Relaxed structures: C2/m Ni3Sn4(100) on P4/mbm Ta3B2(100)

4 cells of Ni3Sn4(100) on 4 of Ta3B2(100), with [01-1] along [001]; the film is strained by −0.4% and −3.3% in the plane and +1.8% along its normal. The learned potential PET-MAD placed the film on the substrate, for up to three pairs of terminations. DFT then relaxed up to 6 Å on each side of the interface, with the rest of the substrate held and the rest of the film rigid, and the same atoms of each slab alone.

The interface (32 B, 24 Ni, 32 Sn and 48 Ta atoms), relaxed in r2SCAN+rVV10:
136
Lattice="-6.5604 0 0 -3.2802 -12.3382 0 0 0 38.4" pbc="T T F"
B -6.564 -9.852 7.604
B -3.283 -9.852 7.604
B -6.564 -3.683 7.604
B -3.283 -3.683 7.604
Ta -8.204 -8.236 7.805
Ta -4.923 -8.236 7.805
Ta -4.923 -2.067 7.805
Ta -1.643 -2.067 7.805
Ta -8.202 -11.267 8.567
Ta -4.922 -11.267 8.567
Ta -4.922 -5.098 8.567
Ta -1.642 -5.098 8.567
B -6.562 -6.88 9.079
B -3.282 -6.88 9.079
B -6.562 -0.711 9.079
B -3.282 -0.711 9.079
Ta -6.56 -9.248 9.777
Ta -3.28 -9.248 9.777
Ta -6.56 -3.079 9.777
Ta -3.28 -3.079 9.777
B -6.562 -11.668 10.351
B -3.282 -11.668 10.351
B -6.562 -5.499 10.351
B -3.282 -5.499 10.351
Ta -8.201 -7.245 10.835
Ta -4.921 -7.245 10.835
Ta -4.921 -1.076 10.835
Ta -1.641 -1.076 10.835
Ta -8.201 -10.363 11.713
Ta -4.921 -10.363 11.713
Ta -4.921 -4.194 11.713
Ta -1.641 -4.194 11.713
B -6.561 -8.58 12.157
B -3.28 -8.58 12.157
B -6.561 -2.411 12.157
B -3.28 -2.411 12.157
Ta -6.56 -6.169 12.81
Ta -3.28 -6.169 12.81
Ta -3.28 0 12.81
Ta 0 0 12.81
B -6.56 -9.924 13.48
B -3.28 -9.924 13.48
B -6.56 -3.754 13.48
B -3.28 -3.754 13.48
Ta -8.198 -8.159 13.908
Ta -4.919 -8.161 13.908
Ta -4.923 -1.99 13.898
Ta -1.641 -1.992 13.899
Ta -8.196 -11.251 14.79
Ta -4.918 -11.243 14.791
Ta -4.923 -5.081 14.788
Ta -1.644 -5.083 14.804
B -3.271 -6.854 15.227
B -6.564 -6.843 15.233
B -6.562 -0.682 15.22
B -3.276 -0.672 15.217
Ta -6.563 -9.269 15.906
Ta -3.267 -9.283 15.902
Ta -6.567 -3.115 15.884
Ta -3.296 -3.114 15.886
B -6.558 -11.653 16.608
B -3.255 -11.668 16.618
B -6.558 -5.485 16.614
B -3.286 -5.504 16.602
Ta -4.923 -7.222 16.946
Ta -8.196 -7.236 17.025
Ta -4.914 -1.05 16.954
Ta -1.649 -1.069 16.953
Ta -4.889 -10.388 17.819
Ta -8.171 -10.343 17.893
Ta -4.922 -4.215 17.851
Ta -1.678 -4.216 17.877
B -3.308 -8.493 18.124
B -6.606 -2.424 18.098
B -3.292 -2.316 18.081
B -6.47 -8.493 18.165
Ta -6.525 -12.298 19.05
Ta -3.383 -6.309 19.064
Ta -6.476 -6.116 19.171
Ta -6.488 -0.378 19.188
Ni -4.851 -8.289 19.489
Ni -1.967 -2.116 19.52
Ni -6.446 -3.268 19.888
Ni -8.349 -10.97 20.262
Sn -7.257 -8.56 20.488
Sn -4.28 -10.596 20.63
Sn -4.459 -1.982 20.633
Sn -1.952 -4.55 20.746
Sn -5.207 -4.908 21.501
Sn -3.272 -7.718 21.705
Sn -1.159 -1.562 21.809
Sn -6.844 -11.051 22.132
Ni -7.456 -6.391 22.211
Ni -5.708 -0.104 22.348
Ni -3.2 -3.203 22.509
Ni -5.026 -9.313 22.626
Ni -5.621 -2.639 23.094
Ni -3.238 -5.587 23.178
Ni -7.394 -8.733 23.253
Ni -4.802 -11.832 23.377
Sn -2.853 -10.207 23.709
Sn -7.631 -4.15 23.712
Sn -5.404 -7.06 23.755
Sn -3.629 -1.071 23.812
Sn -8.379 -6.986 24.865
Sn -4.206 -3.92 24.925
Sn -6.614 -0.853 24.905
Sn -5.868 -10.04 25.006
Ni -8.197 -9.394 25.789
Ni -4.097 -6.31 25.789
Ni -6.557 -3.225 25.789
Ni -2.457 -0.141 25.789
Sn -8.042 -11.774 26.685
Sn -3.942 -8.69 26.685
Sn -6.402 -5.605 26.685
Sn -2.302 -2.52 26.685
Sn -4.564 -11.634 27.849
Sn -7.024 -8.55 27.849
Sn -2.924 -5.465 27.849
Sn -5.384 -2.381 27.849
Ni -9.057 -10.046 28.333
Ni -4.957 -6.962 28.333
Ni -7.417 -3.877 28.333
Ni -3.317 -0.793 28.333
Ni -4.914 -9.417 29.072
Ni -7.374 -6.333 29.072
Ni -3.274 -3.248 29.072
Ni -5.734 -0.163 29.072
Sn -6.928 -10.912 29.877
Sn -2.828 -7.827 29.877
Sn -5.288 -4.742 29.877
Sn -1.187 -1.658 29.877
Sn -3.358 -10.713 30.827
Sn -5.818 -7.628 30.827
Sn -1.718 -4.543 30.827
Sn -4.178 -1.459 30.827

The strained slab of C2/m Ni3Sn4(100) alone (24 Ni and 32 Sn atoms), relaxed in r2SCAN+rVV10:
56
Lattice="-6.5604 0 0 -3.2802 -12.3382 0 0 0 25.6" pbc="T T F"
Sn -6.205 -5.346 7.21
Ni -5.189 -0.059 7.809
Sn -6.694 -8.386 7.912
Sn -3.107 -5.051 8.196
Sn -3.919 -11.021 8.258
Sn -5.095 -2.479 8.318
Ni -4.892 -6.862 8.815
Ni -7.496 -3.887 8.777
Sn -2.727 -7.957 9.232
Sn -6.996 -10.998 9.267
Sn -1.32 -1.497 9.255
Ni -7.317 -6.261 9.746
Ni -5.316 -4.684 9.827
Ni -4.929 -9.284 9.913
Ni -3.201 -3.208 10.056
Ni -5.762 -0.12 10.153
Ni -4.899 -11.726 10.731
Ni -7.29 -8.7 10.741
Ni -3.158 -5.688 10.771
Ni -5.642 -2.516 10.873
Sn -2.808 -10.206 11.278
Sn -5.33 -7.039 11.265
Sn -7.62 -4.146 11.26
Sn -3.606 -0.985 11.301
Sn -5.849 -10.034 12.44
Sn -8.328 -7 12.433
Sn -4.205 -3.949 12.399
Sn -6.694 -0.793 12.473
Ni -8.188 -9.384 13.329
Ni -4.087 -6.299 13.329
Ni -6.548 -3.215 13.329
Ni -2.447 -0.13 13.329
Sn -8.033 -11.764 14.225
Sn -3.933 -8.679 14.225
Sn -6.393 -5.595 14.225
Sn -2.292 -2.51 14.225
Sn -4.555 -11.624 15.389
Sn -7.015 -8.54 15.389
Sn -2.915 -5.455 15.389
Sn -5.375 -2.371 15.389
Ni -9.048 -10.036 15.873
Ni -4.948 -6.952 15.873
Ni -7.408 -3.867 15.873
Ni -3.308 -0.783 15.873
Ni -4.905 -9.407 16.612
Ni -7.365 -6.322 16.612
Ni -3.264 -3.238 16.612
Ni -5.725 -0.153 16.612
Sn -6.919 -10.901 17.417
Sn -2.818 -7.817 17.417
Sn -5.278 -4.732 17.417
Sn -1.178 -1.648 17.417
Sn -3.349 -10.702 18.367
Sn -5.809 -7.618 18.367
Sn -1.709 -4.533 18.367
Sn -4.169 -1.449 18.367

The interface (32 B, 24 Ni, 32 Sn and 48 Ta atoms), relaxed in r2SCAN+rVV10:
136
Lattice="-6.5604 0 0 -3.2802 -12.3382 0 0 0 38.4" pbc="T T F"
Ta -8.202 -11.426 7.628
Ta -4.922 -11.426 7.628
Ta -4.922 -5.257 7.628
Ta -1.642 -5.257 7.628
B -6.561 -6.763 8.102
B -3.281 -6.763 8.102
B -6.561 -0.594 8.102
B -3.281 -0.594 8.102
Ta -6.561 -9.244 8.416
Ta -3.281 -9.244 8.416
Ta -6.561 -3.075 8.416
Ta -3.281 -3.075 8.416
B -6.563 -11.592 9.297
B -3.283 -11.592 9.297
B -6.563 -5.423 9.297
B -3.283 -5.423 9.297
Ta -8.2 -7.258 9.694
Ta -4.92 -7.258 9.694
Ta -4.92 -1.089 9.694
Ta -1.64 -1.089 9.694
Ta -8.2 -10.334 10.532
Ta -4.92 -10.334 10.532
Ta -4.92 -4.165 10.532
Ta -1.64 -4.165 10.532
B -6.561 -8.584 10.966
B -3.281 -8.584 10.966
B -6.561 -2.415 10.966
B -3.281 -2.415 10.966
Ta -6.56 -12.328 11.655
Ta -3.28 -12.328 11.655
Ta -6.56 -6.159 11.655
Ta -3.28 -6.159 11.655
B -6.56 -9.922 12.299
B -3.28 -9.922 12.299
B -6.56 -3.753 12.299
B -3.28 -3.753 12.299
Ta -8.2 -8.159 12.733
Ta -4.92 -8.159 12.733
Ta -4.92 -1.99 12.733
Ta -1.64 -1.99 12.733
Ta -8.2 -11.244 13.629
Ta -4.92 -11.244 13.629
Ta -4.92 -5.075 13.629
Ta -1.64 -5.075 13.629
B -6.556 -6.832 14.065
B -3.276 -6.832 14.061
B -6.561 -0.67 14.077
B -3.276 -0.669 14.08
Ta -6.556 -9.243 14.706
Ta -3.278 -9.243 14.703
Ta -6.559 -3.07 14.726
Ta -3.278 -3.071 14.718
B -6.558 -11.686 15.409
B -3.28 -11.685 15.407
B -6.554 -5.507 15.409
B -3.277 -5.501 15.394
Ta -8.191 -7.242 15.822
Ta -4.917 -7.246 15.819
Ta -4.915 -1.079 15.839
Ta -1.638 -1.08 15.853
Ta -8.194 -10.346 16.642
Ta -4.914 -10.353 16.665
Ta -4.923 -4.197 16.679
Ta -1.628 -4.209 16.665
B -6.559 -8.518 17.095
B -3.258 -8.522 17.074
B -3.286 -2.368 17.111
B -6.551 -2.373 17.151
Ta -3.289 -6.169 17.841
Ta -9.825 -12.29 17.914
Ta -6.576 -12.265 17.945
Ta -6.539 -6.171 17.942
B -6.577 -9.87 18.246
B -3.255 -9.857 18.243
B -3.279 -3.74 18.313
B -6.543 -3.766 18.37
Ta -4.907 -8.366 18.829
Ta -8.183 -8.246 18.848
Ta -4.897 -2.051 18.826
Ta -1.658 -2.145 18.82
Ni -1.74 -4.752 19.376
Ni -4.772 -4.65 19.437
Ni -6.48 -10.126 20.163
Sn -8.914 -10.707 20.303
Ni -6.599 -0.819 20.304
Sn -3.456 -6.52 20.668
Sn -2.523 -0.256 20.764
Sn -6.539 -3.497 20.887
Sn -6.727 -6.812 21.165
Sn -2.96 -3.343 21.534
Sn -4.63 -9.449 21.774
Ni -4.909 -4.943 22.22
Ni -2.347 -8.033 22.29
Sn -5.303 -0.448 22.3
Ni -0.936 -1.788 22.525
Ni -6.622 -11.07 22.572
Ni -9.056 -10.389 23.187
Ni -4.8 -7.283 23.151
Ni -7.285 -4.249 23.304
Ni -3.214 -1.246 23.346
Sn -2.712 -5.8 23.626
Sn -6.905 -8.797 23.68
Sn -4.534 -11.882 23.804
Sn -5.205 -2.892 23.863
Sn -3.381 -8.648 24.888
Sn -5.817 -5.668 24.883
Sn -7.485 -11.713 24.992
Sn -1.712 -2.524 24.963
Ni -3.249 -11.1 25.791
Ni -5.71 -8.015 25.791
Ni -1.609 -4.93 25.791
Ni -4.069 -1.846 25.791
Sn -5.555 -10.395 26.687
Sn -8.015 -7.31 26.687
Sn -3.915 -4.226 26.687
Sn -6.375 -1.141 26.687
Sn -8.637 -10.255 27.851
Sn -4.537 -7.171 27.851
Sn -6.997 -4.086 27.851
Sn -2.897 -1.002 27.851
Ni -4.11 -11.752 28.334
Ni -6.57 -8.667 28.334
Ni -2.47 -5.583 28.334
Ni -4.93 -2.498 28.334
Ni -6.527 -11.122 29.074
Ni -2.427 -8.038 29.074
Ni -4.887 -4.953 29.074
Ni -0.786 -1.869 29.074
Sn -4.441 -9.532 29.878
Sn -6.901 -6.448 29.878
Sn -2.8 -3.363 29.878
Sn -5.261 -0.279 29.878
Sn -7.431 -9.333 30.828
Sn -3.331 -6.249 30.828
Sn -5.791 -3.164 30.828
Sn -1.691 -0.08 30.828

The interface (32 B, 24 Ni, 32 Sn and 48 Ta atoms), relaxed in r2SCAN+rVV10:
136
Lattice="-6.5604 0 0 -3.2802 -12.3382 0 0 0 38.4" pbc="T T F"
Ta -6.561 -12.185 7.473
Ta -3.281 -12.185 7.473
Ta -6.561 -6.016 7.473
Ta -3.281 -6.016 7.473
B -6.563 -10.007 8.316
B -3.283 -10.007 8.316
B -6.563 -3.838 8.316
B -3.283 -3.838 8.316
Ta -8.203 -8.184 8.521
Ta -4.923 -8.184 8.521
Ta -4.923 -2.015 8.521
Ta -1.643 -2.015 8.521
Ta -8.201 -11.293 9.443
Ta -4.921 -11.293 9.443
Ta -4.921 -5.124 9.443
Ta -1.641 -5.124 9.443
B -6.562 -6.875 9.79
B -3.281 -6.875 9.79
B -6.562 -0.706 9.79
B -3.281 -0.706 9.79
Ta -6.561 -9.24 10.51
Ta -3.28 -9.24 10.51
Ta -6.561 -3.071 10.51
Ta -3.28 -3.071 10.51
B -6.562 -11.676 11.199
B -3.281 -11.676 11.199
B -6.562 -5.507 11.199
B -3.281 -5.507 11.199
Ta -8.201 -7.264 11.602
Ta -4.921 -7.264 11.602
Ta -4.921 -1.095 11.602
Ta -1.641 -1.095 11.602
Ta -8.201 -10.347 12.507
Ta -4.921 -10.347 12.507
Ta -4.921 -4.178 12.507
Ta -1.641 -4.178 12.507
B -6.56 -8.584 12.921
B -3.28 -8.584 12.921
B -6.56 -2.415 12.921
B -3.28 -2.415 12.921
Ta -6.56 -6.169 13.591
Ta -3.28 -6.169 13.591
Ta -3.28 0 13.591
Ta 0 0 13.591
B -6.561 -9.912 14.254
B -3.282 -9.914 14.26
B -6.56 -3.763 14.255
B -3.28 -3.757 14.265
Ta -8.201 -8.139 14.703
Ta -4.919 -8.143 14.71
Ta -4.921 -1.992 14.679
Ta -1.64 -1.989 14.688
Ta -8.204 -11.255 15.554
Ta -4.925 -11.243 15.554
Ta -4.917 -5.087 15.587
Ta -1.636 -5.09 15.594
B -6.559 -6.837 16.041
B -6.56 -0.67 15.989
B -3.281 -0.678 16.003
B -3.27 -6.84 16.078
Ta -6.556 -9.28 16.668
Ta -3.283 -9.245 16.691
Ta -6.557 -3.098 16.652
Ta -3.279 -3.089 16.694
B -6.573 -11.649 17.321
B -3.287 -11.648 17.256
B -6.56 -5.47 17.345
B -3.275 -5.463 17.391
Ta -4.927 -1.071 17.711
Ta -1.629 -1.036 17.728
Ta -8.164 -7.229 17.827
Ta -4.958 -7.2 17.84
Ta -4.896 -10.461 18.636
Ta -8.234 -10.404 18.554
Ta -1.609 -4.19 18.635
Ta -4.94 -4.175 18.673
B -6.5 -8.659 18.87
B -6.592 -2.386 18.867
B -3.238 -2.32 18.912
B -3.309 -8.548 18.953
Ni -3.376 -0.035 19.493
Ni -3.164 -6.236 19.593
Ni -4.876 -8.429 20.185
Ni -1.635 -1.847 20.17
Sn -6.277 -0.138 20.165
Sn -6.987 -9.807 20.945
Sn -3.262 -3.622 21.034
Sn -5.273 -6.166 21.061
Sn -6.32 -3.415 21.082
Sn -8.236 -6.853 21.685
Sn -3.78 -9.904 21.845
Sn -2.904 -0.556 21.998
Ni -8.322 -11.502 22.418
Ni -5.965 -8.243 22.604
Ni -1.008 -2.115 22.705
Ni -3.43 -5.325 22.813
Ni -8.294 -9.041 23.247
Ni -4.131 -11.996 23.399
Ni -5.834 -5.911 23.508
Ni -3.321 -2.802 23.47
Sn -5.398 -1.375 23.736
Sn -1.272 -4.421 23.818
Sn -6.204 -10.524 23.91
Sn -3.794 -7.561 23.896
Sn -9.23 -10.736 25.052
Sn -6.861 -7.662 25.05
Sn -4.375 -4.53 25.07
Sn -1.856 -1.469 25.101
Ni -5.044 -11.409 25.925
Ni -2.584 -8.325 25.925
Ni -6.685 -5.24 25.925
Ni -4.224 -2.156 25.925
Sn -7.35 -12.114 26.821
Sn -4.89 -9.03 26.821
Sn -2.43 -5.945 26.821
Sn -6.53 -2.86 26.821
Sn -3.872 -12.254 27.985
Sn -7.972 -9.169 27.985
Sn -5.512 -6.085 27.985
Sn -3.052 -3 27.985
Ni -5.905 -10.757 28.469
Ni -3.445 -7.673 28.469
Ni -7.545 -4.588 28.469
Ni -5.085 -1.503 28.469
Ni -8.322 -11.386 29.208
Ni -5.862 -8.302 29.208
Ni -3.401 -5.217 29.208
Ni -0.941 -2.133 29.208
Sn -3.775 -9.892 30.013
Sn -7.876 -6.807 30.013
Sn -5.415 -3.723 30.013
Sn -2.955 -0.638 30.013
Sn -6.766 -10.091 30.963
Sn -4.306 -7.006 30.963
Sn -1.846 -3.922 30.963
Sn -5.946 -0.837 30.963
